Relaxed surfaces of WB (Cmcm)

Miller indices refer to the conventional cell with roughly a = 3.2 Å, b = 8.5 Å, c = 3.1 Å. A slab's termination, or an adsorbate's site, needn't be the most stable one. Unless it was free, the lattice is the bulk crystal's, which may come from another functional.

A (110) slab (6 B and 6 W atoms), relaxed in RPBE with the first 6 atoms held:
12
Lattice="3.1179 0 0 0 4.5568 0 0 0 22.8294" pbc="T T F"
W 2.338 2.27 6.285
W 0.779 4.429 6.993
B 0.779 2.121 7.861
B 2.338 1.108 8.218
W 2.338 3.391 9.11
W 0.779 1.081 9.974
B 0.779 3.268 10.895
B 2.338 2.282 11.254
W 2.338 4.507 12.066
W 0.779 2.176 13
B 0.779 4.33 13.813
B 2.338 3.513 14.042

A (110) slab with C added as an adsorbate (24 B, 1 C and 24 W atoms), relaxed in RPBE with the first 24 atoms held:
49
Lattice="6.2359 4.5568 0 -6.2359 4.5568 0 0 0 22.8294" pbc="T T F"
W -0.779 2.27 6.285
W 2.338 2.27 6.285
W -0.779 6.827 6.285
W 2.338 6.827 6.285
W -5.456 4.429 6.993
W -2.338 4.429 6.993
W 0.779 4.429 6.993
W 3.897 4.429 6.993
B -2.338 2.121 7.861
B 0.779 2.121 7.861
B -2.338 6.678 7.861
B 0.779 6.678 7.861
B -0.779 1.108 8.218
B -3.897 5.665 8.218
B -0.779 5.665 8.218
B 2.338 5.665 8.218
W -3.897 3.391 9.11
W -0.779 3.391 9.11
W 2.338 3.391 9.11
W -0.779 7.948 9.11
W 0.779 1.081 9.974
W -2.338 5.637 9.974
W 0.779 5.637 9.974
W 3.897 5.637 9.974
B -2.344 3.275 10.885
B 0.78 3.281 10.874
B 3.903 3.275 10.886
B 0.78 7.861 10.895
B -0.785 2.3 11.256
B 2.344 2.3 11.256
B -0.785 6.857 11.258
B 2.344 6.856 11.258
W -0.8 4.515 12.089
W 2.358 4.515 12.091
W -3.876 4.555 12.096
W 5.435 4.555 12.096
W 0.779 2.215 12.938
W -2.368 2.181 12.971
W -2.309 6.738 12.971
W 0.78 6.784 12.965
B 0.779 4.61 13.701
B -5.456 4.324 13.807
B -2.282 4.289 13.869
B 3.842 4.289 13.87
B -3.878 3.513 14.042
B -0.799 8.069 14.042
B -0.639 3.592 14.251
B 2.2 3.59 14.251
C 0.781 3.492 14.848

A (110) slab with C added as an adsorbate (24 B, 1 C and 24 W atoms), relaxed in RPBE with the first 24 atoms held:
49
Lattice="6.2359 4.5568 0 -6.2359 4.5568 0 0 0 22.8294" pbc="T T F"
W -0.779 2.27 6.285
W 2.338 2.27 6.285
W -0.779 6.827 6.285
W 2.338 6.827 6.285
W -5.456 4.429 6.993
W -2.338 4.429 6.993
W 0.779 4.429 6.993
W 3.897 4.429 6.993
B -2.338 2.121 7.861
B 0.779 2.121 7.861
B -2.338 6.678 7.861
B 0.779 6.678 7.861
B -0.779 1.108 8.218
B -3.897 5.665 8.218
B -0.779 5.665 8.218
B 2.338 5.665 8.218
W -3.897 3.391 9.11
W -0.779 3.391 9.11
W 2.338 3.391 9.11
W -0.779 7.948 9.11
W 0.779 1.081 9.974
W -2.338 5.637 9.974
W 0.779 5.637 9.974
W 3.897 5.637 9.974
B -2.351 3.271 10.891
B 0.792 3.271 10.891
B 3.881 3.271 10.881
B 0.796 7.828 10.881
B -0.779 2.301 11.266
B 2.33 2.302 11.298
B -0.78 6.86 11.271
B 2.347 6.859 11.298
W -0.78 4.525 11.984
W 5.456 4.47 12.08
W -3.918 4.567 12.102
W 2.359 4.566 12.101
W -2.347 6.778 13.027
W 0.788 6.778 13.027
W -2.302 2.274 13.085
W 0.743 2.275 13.086
B -5.486 4.513 13.826
B 3.927 4.514 13.826
B -2.326 4.475 13.887
B 0.768 4.475 13.887
B -0.779 0.766 14.122
B -3.972 3.58 14.096
B 2.414 3.581 14.096
B -0.779 3.703 14.096
C -0.779 5.312 14.083

A (110) slab with O added as an adsorbate (24 B, 1 O and 24 W atoms), relaxed in RPBE with the first 24 atoms held:
49
Lattice="6.2359 4.5568 0 -6.2359 4.5568 0 0 0 22.8294" pbc="T T F"
B -3.897 3.516 6.306
B -0.779 3.516 6.306
B 2.338 3.516 6.306
B -0.779 8.073 6.306
B -5.456 4.334 6.534
B -2.338 4.334 6.534
B 0.779 4.334 6.534
B 3.897 4.334 6.534
W -2.338 2.185 7.358
W 0.779 2.185 7.358
W -2.338 6.742 7.358
W 0.779 6.742 7.358
W -3.897 4.517 8.277
W -0.779 4.517 8.277
W 2.338 4.517 8.277
W 5.456 4.517 8.277
B -0.779 2.306 9.11
B 2.338 2.306 9.11
B -0.779 6.863 9.11
B 2.338 6.863 9.11
B -2.338 3.284 9.475
B 0.779 3.284 9.475
B 3.897 3.284 9.475
B 0.779 7.841 9.475
W 0.779 1.093 10.388
W -2.34 5.644 10.377
W 0.779 5.648 10.382
W 3.899 5.644 10.377
W -3.892 3.402 11.244
W -0.785 7.959 11.244
W -0.777 3.406 11.266
W 2.336 3.406 11.266
B -0.782 1.123 12.14
B -3.895 5.68 12.141
B -0.78 5.67 12.133
B 2.339 5.67 12.133
B -2.339 2.126 12.48
B 0.779 2.119 12.486
B -2.338 6.682 12.48
B 0.78 6.666 12.494
W -5.456 4.406 13.344
W -2.356 4.442 13.348
W 3.914 4.442 13.348
W 0.78 4.456 13.397
W -0.75 2.296 14.104
W 2.309 2.296 14.104
W -0.802 6.86 14.06
W 2.36 6.86 14.06
O 0.78 3.2 15.159

A (110) slab with O added as an adsorbate (24 B, 1 O and 24 W atoms), relaxed in RPBE with the first 24 atoms held:
49
Lattice="6.2359 4.5568 0 -6.2359 4.5568 0 0 0 22.8294" pbc="T T F"
B -3.897 3.516 6.306
B -0.779 3.516 6.306
B 2.338 3.516 6.306
B -0.779 8.073 6.306
B -5.456 4.334 6.534
B -2.338 4.334 6.534
B 0.779 4.334 6.534
B 3.897 4.334 6.534
W -2.338 2.185 7.358
W 0.779 2.185 7.358
W -2.338 6.742 7.358
W 0.779 6.742 7.358
W -3.897 4.517 8.277
W -0.779 4.517 8.277
W 2.338 4.517 8.277
W 5.456 4.517 8.277
B -0.779 2.306 9.11
B 2.338 2.306 9.11
B -0.779 6.863 9.11
B 2.338 6.863 9.11
B -2.338 3.284 9.475
B 0.779 3.284 9.475
B 3.897 3.284 9.475
B 0.779 7.841 9.475
W 0.78 1.107 10.392
W -2.341 5.645 10.383
W 0.779 5.65 10.398
W 3.9 5.645 10.383
W -3.89 3.413 11.236
W -0.787 7.97 11.237
W -0.789 3.4 11.267
W 2.348 3.4 11.267
B -0.816 5.695 12.117
B 2.375 5.695 12.117
B -0.778 1.139 12.159
B -3.898 5.697 12.159
B -2.326 2.138 12.499
B 0.779 2.124 12.492
B -2.35 6.696 12.499
B 0.78 6.715 12.476
W -5.456 4.375 13.313
W 0.779 4.55 13.291
W -2.346 4.446 13.356
W 3.905 4.445 13.355
W -0.792 6.848 14.054
W 2.353 6.847 14.054
W -0.672 2.297 14.166
W 2.231 2.297 14.166
O 0.779 2.324 15.508

A (110) slab with O added as an adsorbate (24 B, 1 O and 24 W atoms), relaxed in RPBE with the first 24 atoms held:
49
Lattice="6.2359 4.5568 0 -6.2359 4.5568 0 0 0 22.8294" pbc="T T F"
B -3.897 3.516 6.306
B -0.779 3.516 6.306
B 2.338 3.516 6.306
B -0.779 8.073 6.306
B -5.456 4.334 6.534
B -2.338 4.334 6.534
B 0.779 4.334 6.534
B 3.897 4.334 6.534
W -2.338 2.185 7.358
W 0.779 2.185 7.358
W -2.338 6.742 7.358
W 0.779 6.742 7.358
W -3.897 4.517 8.277
W -0.779 4.517 8.277
W 2.338 4.517 8.277
W 5.456 4.517 8.277
B -0.779 2.306 9.11
B 2.338 2.306 9.11
B -0.779 6.863 9.11
B 2.338 6.863 9.11
B -2.338 3.284 9.475
B 0.779 3.284 9.475
B 3.897 3.284 9.475
B 0.779 7.841 9.475
W 0.779 1.093 10.383
W -2.338 5.65 10.383
W 0.779 5.653 10.392
W 3.898 5.653 10.392
W -3.897 3.42 11.24
W -0.77 3.411 11.246
W -0.789 7.968 11.246
W 2.338 3.394 11.257
B -0.769 1.15 12.132
B -0.79 5.707 12.132
B 2.338 5.679 12.139
B -3.897 5.714 12.157
B -2.328 2.144 12.493
B 0.804 2.154 12.516
B -2.363 6.711 12.516
B 0.769 6.701 12.493
W -5.459 4.466 13.327
W -2.336 4.466 13.327
W 0.765 4.454 13.34
W 3.912 4.454 13.34
W -0.787 2.308 14.065
W -0.772 6.865 14.065
W 2.338 6.859 14.051
W 2.338 2.269 14.419
O 2.338 2.203 16.142
